Relaxed structures from a DFT study of the Σ5 (210)[001] symmetric tilt grain boundary in CsCl-type NiAl

They can include metastable forms and reference structures, such as a clean host or a free molecule. Learned potentials proposed many of the starting structures, and made any amorphous part.

One form of the boundary (NiAl), relaxed in r2SCAN:
{"group": "Pmn2_1", "cell": {"a": 2.864, "b": 6.404, "c": 28.848}, "sites": [["Al", "2a", 0, 0.0667, 0.942], ["Al", "2a", 0, 0.0679, 0.1651], ["Al", "2a", 0, 0.2688, 0.804], ["Al", "2a", 0, 0.2694, 0.0309], ["Al", "2a", 0, 0.4669, 0.8972], ["Al", "2a", 0, 0.4696, 0.1188], ["Al", "2a", 0, 0.6523, 0.2125], ["Al", "2a", 0, 0.6664, 0.9872], ["Al", "2a", 0, 0.6865, 0.7644], ["Al", "2a", 0, 0.865, 0.8559], ["Al", "2a", 0, 0.8692, 0.0761], ["Ni", "2a", 0, 0.0306, 0.5092], ["Ni", "2a", 0, 0.0353, 0.2942], ["Ni", "2a", 0, 0.0495, 0.7265], ["Ni", "2a", 0, 0.2354, 0.6435], ["Ni", "2a", 0, 0.2368, 0.4209], ["Ni", "2a", 0, 0.4281, 0.5537], ["Ni", "2a", 0, 0.4356, 0.33], ["Ni", "2a", 0, 0.6315, 0.6825], ["Ni", "2a", 0, 0.6358, 0.4634], ["Ni", "2a", 0, 0.826, 0.3745], ["Ni", "2a", 0, 0.8318, 0.5981]]}

One form of the boundary (40 Al and 40 Ni atoms), relaxed in r2SCAN:
80
Lattice="2.8638 0 0 0 12.8071 0 0 0 26.3628" pbc="T T T"
Ni 2.148 11.559 0.321
Ni 2.148 5.128 0.365
Al 0.716 0.662 0.965
Al 0.716 7.033 1.01
Ni 2.148 2.59 1.628
Ni 2.148 8.967 1.615
Al 0.716 10.894 2.229
Al 0.716 4.496 2.276
Ni 2.148 12.798 2.882
Ni 2.148 6.37 2.981
Al 0.716 1.958 3.535
Al 0.716 8.327 3.506
Ni 2.148 3.885 4.159
Ni 2.148 10.255 4.159
Al 0.716 12.137 4.85
Al 0.716 5.714 5.04
Ni 2.148 1.163 5.26
Ni 2.148 7.699 5.315
Al 0.716 9.633 6.086
Al 2.148 3.23 6.488
Ni 0.716 1.295 7.259
Ni 0.716 7.566 7.314
Al 2.148 12.118 7.534
Al 2.148 5.734 7.724
Ni 0.716 3.852 8.415
Ni 0.716 10.288 8.415
Al 2.148 8.362 9.039
Al 2.148 1.924 9.068
Ni 0.716 12.774 9.593
Ni 0.716 6.395 9.692
Al 2.148 4.49 10.345
Al 2.148 10.9 10.298
Ni 0.716 8.993 10.946
Ni 0.716 2.564 10.959
Al 2.148 0.63 11.564
Al 2.148 7.066 11.609
Ni 0.716 11.531 12.209
Ni 0.716 5.155 12.253
Al 2.148 3.202 12.878
Al 2.148 9.605 12.878
Ni 0.716 1.248 13.502
Ni 0.716 7.679 13.547
Al 2.148 12.145 14.146
Al 2.148 5.774 14.191
Ni 0.716 3.84 14.796
Ni 0.716 10.217 14.809
Al 2.148 1.913 15.411
Al 2.148 8.311 15.458
Ni 0.716 0.009 16.064
Ni 0.716 6.437 16.162
Al 2.148 4.48 16.687
Al 2.148 10.849 16.717
Ni 0.716 2.552 17.341
Ni 0.716 8.922 17.34
Al 2.148 0.67 18.032
Al 2.148 7.093 18.222
Ni 0.716 11.645 18.441
Ni 0.716 5.108 18.496
Al 2.148 3.174 19.267
Al 0.716 9.577 19.67
Ni 2.148 11.512 20.44
Ni 2.148 5.241 20.496
Al 0.716 0.69 20.715
Al 0.716 7.073 20.905
Ni 2.148 2.519 21.596
Ni 2.148 8.956 21.596
Al 0.716 4.445 22.22
Al 0.716 10.883 22.25
Ni 2.148 0.034 22.774
Ni 2.148 6.413 22.873
Al 0.716 1.907 23.479
Al 0.716 8.317 23.526
Ni 2.148 3.814 24.128
Ni 2.148 10.243 24.141
Al 0.716 12.178 24.745
Al 0.716 5.741 24.791
Ni 2.148 1.276 25.39
Ni 2.148 7.652 25.435
Al 0.716 3.202 26.059
Al 0.716 9.605 26.059

One form of the boundary (NiAl), relaxed in r2SCAN:
{"group": "Pmc2_1", "cell": {"a": 2.864, "b": 6.404, "c": 26.479}, "sites": [["Al", "2a", 0, 0.0524, 0.037], ["Al", "2a", 0, 0.0529, 0.7868], ["Al", "2a", 0, 0.1503, 0.4402], ["Al", "2a", 0, 0.1507, 0.6811], ["Al", "2a", 0, 0.2495, 0.8901], ["Al", "2a", 0, 0.2518, 0.1345], ["Al", "2a", 0, 0.3496, 0.5867], ["Al", "2a", 0, 0.3569, 0.3494], ["Al", "2a", 0, 0.4474, 0.9904], ["Al", "2a", 0, 0.4932, 0.239], ["Ni", "2b", 0.5, 0.0406, 0.3658], ["Ni", "2b", 0.5, 0.0482, 0.6097], ["Ni", "2b", 0.5, 0.1391, 0.2027], ["Ni", "2b", 0.5, 0.1463, 0.9632], ["Ni", "2b", 0.5, 0.2474, 0.5139], ["Ni", "2b", 0.5, 0.2564, 0.2847], ["Ni", "2b", 0.5, 0.3527, 0.8156], ["Ni", "2b", 0.5, 0.3532, 0.0628], ["Ni", "2b", 0.5, 0.4535, 0.6608], ["Ni", "2b", 0.5, 0.4587, 0.4194]]}

One form of the boundary (NiAl), relaxed in r2SCAN:
{"group": "Pmn2_1", "cell": {"a": 2.864, "b": 6.404, "c": 26.311}, "sites": [["Al", "2a", 0, 0.164, 0.8694], ["Al", "2a", 0, 0.17, 0.1089], ["Al", "2a", 0, 0.3539, 0.2119], ["Al", "2a", 0, 0.3681, 0.9635], ["Al", "2a", 0, 0.5672, 0.8122], ["Al", "2a", 0, 0.5686, 0.062], ["Al", "2a", 0, 0.7663, 0.915], ["Al", "2a", 0, 0.7687, 0.16], ["Al", "2a", 0, 0.9667, 0.0135], ["Al", "2a", 0, 0.9843, 0.7689], ["Ni", "2a", 0, 0.1327, 0.5869], ["Ni", "2a", 0, 0.1372, 0.341], ["Ni", "2a", 0, 0.334, 0.4882], ["Ni", "2a", 0, 0.3479, 0.7275], ["Ni", "2a", 0, 0.5262, 0.3893], ["Ni", "2a", 0, 0.535, 0.6361], ["Ni", "2a", 0, 0.7281, 0.5367], ["Ni", "2a", 0, 0.7376, 0.3015], ["Ni", "2a", 0, 0.9298, 0.6791], ["Ni", "2a", 0, 0.9372, 0.4408]]}

One form of the boundary (40 Al and 40 Ni atoms), relaxed in r2SCAN:
80
Lattice="2.8638 0 0 0 12.8071 0 0 0 26.4409" pbc="T T T"
Ni 1.432 10.314 0.089
Ni 1.432 3.737 0.519
Al 0 12.173 0.901
Al 0 5.694 1.102
Ni 1.432 7.711 1.537
Ni 1.432 1.235 1.664
Al 0 9.682 2.104
Al 0 3.125 2.437
Ni 1.432 11.572 2.877
Ni 1.432 5.096 3.004
Al 0 7.113 3.439
Al 0 0.635 3.64
Ni 1.432 9.07 4.022
Ni 1.432 2.494 4.452
Al 0 10.928 4.833
Al 0 4.444 4.886
Ni 1.432 6.486 5.293
Ni 1.432 12.794 5.599
Al 0 8.427 5.932
Al 0 1.854 6.446
Ni 1.432 3.814 6.833
Ni 1.432 10.263 6.823
Al 0 5.88 7.14
Al 0 12.17 7.533
Ni 1.432 7.754 7.714
Ni 1.432 1.094 8.881
Al 0 3.292 8.881
Ni 1.432 5.319 8.881
Al 0 9.537 8.881
Ni 1.432 7.754 10.047
Al 0 12.17 10.228
Al 0 5.88 10.621
Ni 1.432 3.814 10.928
Ni 1.432 10.263 10.939
Al 0 1.854 11.315
Al 0 8.427 11.83
Ni 1.432 12.794 12.163
Ni 1.432 6.486 12.468
Al 0 4.444 12.875
Al 0 10.928 12.929
Ni 1.432 2.494 13.31
Ni 1.432 9.07 13.739
Al 0 0.635 14.122
Al 0 7.113 14.322
Ni 1.432 5.096 14.758
Ni 1.432 11.572 14.884
Al 0 3.125 15.324
Al 0 9.682 15.658
Ni 1.432 1.235 16.097
Ni 1.432 7.711 16.224
Al 0 5.694 16.66
Al 0 12.173 16.86
Ni 1.432 3.737 17.243
Ni 1.432 10.314 17.672
Al 0 1.879 18.053
Al 0 8.363 18.107
Ni 1.432 6.321 18.514
Ni 1.432 0.013 18.819
Al 0 4.38 19.152
Al 0 10.953 19.666
Ni 1.432 2.544 20.043
Ni 1.432 8.993 20.053
Al 0 6.927 20.361
Al 0 0.637 20.754
Ni 1.432 5.053 20.934
Al 0 3.27 22.101
Ni 1.432 7.489 22.101
Al 0 9.515 22.101
Ni 1.432 11.713 22.101
Ni 1.432 5.053 23.268
Al 0 0.637 23.448
Al 0 6.927 23.842
Ni 1.432 8.993 24.149
Ni 1.432 2.544 24.159
Al 0 10.953 24.536
Al 0 4.38 25.05
Ni 1.432 0.013 25.383
Ni 1.432 6.321 25.689
Al 0 1.879 26.149
Al 0 8.363 26.096

The boundary's supercell (88 Al and 88 Ni atoms), relaxed in r2SCAN:
176
Lattice="5.7275 6.4036 0 -5.7275 6.4036 0 0 0 28.8485" pbc="T T T"
Ni -3.579 6.211 0.266
Ni -0.715 6.212 0.266
Ni 2.148 6.212 0.266
Ni 5.012 6.211 0.266
Al 0.717 1.729 0.888
Al -2.147 8.132 0.888
Al 0.717 8.132 0.888
Al 3.581 8.132 0.888
Ni -0.715 3.669 1.546
Ni 2.149 3.668 1.546
Ni -0.715 10.071 1.545
Ni 2.149 10.072 1.546
Al -2.147 5.571 2.192
Al 0.717 5.571 2.192
Al 3.581 5.571 2.192
Al 0.717 11.974 2.192
Ni -0.715 1.081 2.829
Ni -3.579 7.485 2.829
Ni -0.715 7.485 2.829
Ni 2.149 7.486 2.829
Al -2.147 3.013 3.423
Al 0.717 3.013 3.423
Al -2.147 9.416 3.423
Al 0.717 9.416 3.423
Ni -3.579 4.901 4.14
Ni -0.715 4.902 4.139
Ni 2.15 4.9 4.139
Ni -0.715 11.306 4.14
Al -5.011 6.844 4.76
Al -2.148 6.843 4.76
Al 0.717 6.843 4.76
Al 3.58 6.843 4.76
Ni -0.716 2.365 5.262
Ni -3.579 8.768 5.262
Ni -0.716 8.768 5.262
Ni 2.149 8.769 5.262
Al -2.147 4.179 6.131
Al 0.716 4.178 6.131
Al 3.58 4.178 6.131
Al 0.716 10.582 6.131
Ni -3.58 6.088 6.534
Ni -0.715 6.089 6.533
Ni 2.148 6.088 6.534
Ni 5.012 6.088 6.534
Al -0.717 2.015 7.624
Al -3.581 8.419 7.625
Al -0.717 8.419 7.625
Al 2.147 8.418 7.625
Ni -5.013 6.638 8.484
Ni -2.148 6.637 8.483
Ni 0.714 6.638 8.483
Ni 3.58 6.638 8.484
Al -3.581 4.69 8.771
Al -0.717 4.69 8.77
Al 2.147 4.69 8.771
Al -0.717 11.093 8.771
Ni -2.148 2.797 9.516
Ni 0.715 2.797 9.517
Ni -2.148 9.2 9.517
Ni 0.715 9.2 9.516
Al -0.717 0.871 10.268
Al -3.581 7.274 10.267
Al -0.717 7.274 10.268
Al 2.147 7.274 10.267
Ni -2.148 5.294 10.802
Ni 0.715 5.294 10.802
Ni 3.579 5.295 10.803
Ni 0.715 11.698 10.803
Al -0.716 3.416 11.459
Al 2.147 3.416 11.459
Al -0.717 9.819 11.459
Al 2.147 9.819 11.458
Ni 0.716 1.516 12.143
Ni -2.149 7.921 12.142
Ni 0.716 7.92 12.143
Ni 3.578 7.92 12.143
Al -3.58 5.977 12.751
Al -0.717 5.978 12.751
Al 2.147 5.978 12.751
Al 5.011 5.978 12.751
Ni -2.149 4.072 13.367
Ni 0.716 4.072 13.368
Ni 3.579 4.071 13.366
Ni 0.715 10.475 13.366
Al -0.717 2.135 14.051
Al -3.581 8.538 14.051
Al -0.717 8.538 14.051
Al 2.147 8.538 14.051
Ni -5.012 6.596 14.69
Ni -2.148 6.595 14.69
Ni 0.715 6.595 14.69
Ni 3.579 6.596 14.691
Al -3.581 4.675 15.313
Al -0.717 4.675 15.313
Al 2.147 4.675 15.312
Al -0.717 11.078 15.312
Ni -2.149 2.736 15.97
Ni 0.715 2.736 15.969
Ni -2.149 9.139 15.97
Ni 0.715 9.138 15.97
Al -0.717 0.833 16.616
Al -3.581 7.236 16.616
Al -0.717 7.236 16.616
Al 2.147 7.236 16.616
Ni -2.149 5.321 17.253
Ni 0.715 5.322 17.253
Ni 3.579 5.322 17.253
Ni 0.715 11.726 17.254
Al -0.717 3.391 17.848
Al 2.147 3.391 17.847
Al -0.717 9.795 17.848
Al 2.147 9.795 17.847
Ni 0.715 1.501 18.564
Ni -2.15 7.907 18.563
Ni 0.715 7.905 18.563
Ni 3.579 7.906 18.564
Al -3.58 5.964 19.184
Al -0.717 5.964 19.184
Al 2.148 5.964 19.184
Al 5.011 5.964 19.184
Ni -2.149 4.038 19.686
Ni 0.716 4.039 19.687
Ni 3.579 4.039 19.687
Ni 0.716 10.443 19.686
Al -0.716 2.225 20.555
Al -3.58 8.629 20.556
Al -0.716 8.629 20.555
Al 2.147 8.628 20.555
Ni -5.012 6.719 20.958
Ni -2.148 6.719 20.958
Ni 0.715 6.719 20.958
Ni 3.58 6.719 20.958
Al -2.147 4.389 22.049
Al 0.717 4.388 22.049
Al 3.581 4.388 22.049
Al 0.717 10.792 22.049
Ni -3.58 6.169 22.908
Ni -0.714 6.169 22.907
Ni 2.148 6.17 22.907
Ni 5.013 6.17 22.908
Al 0.717 1.714 23.195
Al -2.147 8.118 23.195
Al 0.717 8.118 23.194
Al 3.581 8.118 23.195
Ni -0.715 3.607 23.941
Ni 2.148 3.607 23.941
Ni -0.715 10.011 23.941
Ni 2.148 10.01 23.94
Al -2.147 5.533 24.692
Al 0.717 5.533 24.692
Al 3.581 5.533 24.691
Al 0.717 11.937 24.692
Ni -0.715 1.109 25.227
Ni -3.579 7.512 25.227
Ni -0.715 7.513 25.226
Ni 2.148 7.513 25.226
Al -2.147 2.988 25.883
Al 0.717 2.988 25.883
Al -2.147 9.391 25.883
Al 0.716 9.392 25.883
Ni -3.578 4.888 26.567
Ni -0.716 4.887 26.567
Ni 2.149 4.886 26.566
Ni -0.716 11.291 26.567
Al -5.011 6.83 27.176
Al -2.147 6.829 27.176
Al 0.717 6.829 27.175
Al 3.58 6.83 27.175
Ni -0.715 2.332 27.79
Ni -3.579 8.736 27.791
Ni -0.716 8.735 27.792
Ni 2.149 8.735 27.791
Al -2.147 4.269 28.475
Al 0.717 4.269 28.475
Al 3.581 4.269 28.475
Al 0.717 10.673 28.475

The cleaved cell (22 Al and 22 Ni atoms), relaxed in r2SCAN:
44
Lattice="2.8638 0 0 0 6.4036 0 0 0 41.8485" pbc="T T F"
Al 2.149 1.985 7.115
Ni 0.717 0.232 7.821
Al 2.149 4.726 8.232
Ni 0.717 2.835 8.904
Al 2.149 0.867 9.654
Ni 0.717 5.308 10.237
Al 2.149 3.403 10.864
Ni 0.717 1.494 11.559
Al 2.149 5.965 12.165
Ni 0.717 4.048 12.788
Al 2.149 2.119 13.459
Ni 0.717 0.181 14.104
Al 2.149 4.669 14.724
Ni 0.717 2.736 15.372
Al 2.149 0.834 16.029
Ni 0.717 5.325 16.655
Al 2.149 3.392 17.256
Ni 0.717 1.505 17.967
Al 2.149 5.965 18.588
Ni 0.717 4.04 19.096
Al 2.149 2.218 19.958
Ni 0.717 0.308 20.364
Al 0.717 4.391 21.456
Ni 2.149 6.17 22.314
Al 0.717 1.718 22.594
Ni 2.149 3.609 23.346
Al 0.717 5.536 24.099
Ni 2.149 1.118 24.624
Al 0.717 2.992 25.288
Ni 2.149 4.889 25.981
Al 0.717 0.43 26.571
Ni 2.149 2.334 27.2
Al 0.717 4.26 27.885
Ni 2.149 6.201 28.502
Al 0.717 1.717 29.138
Ni 2.149 3.627 29.808
Al 0.717 5.553 30.42
Ni 2.149 1.067 31.05
Al 0.717 2.994 31.737
Ni 2.149 4.922 32.318
Al 0.717 0.48 32.991
Ni 2.149 2.396 33.613
Al 0.717 4.285 34.328
Ni 2.149 6.198 34.733
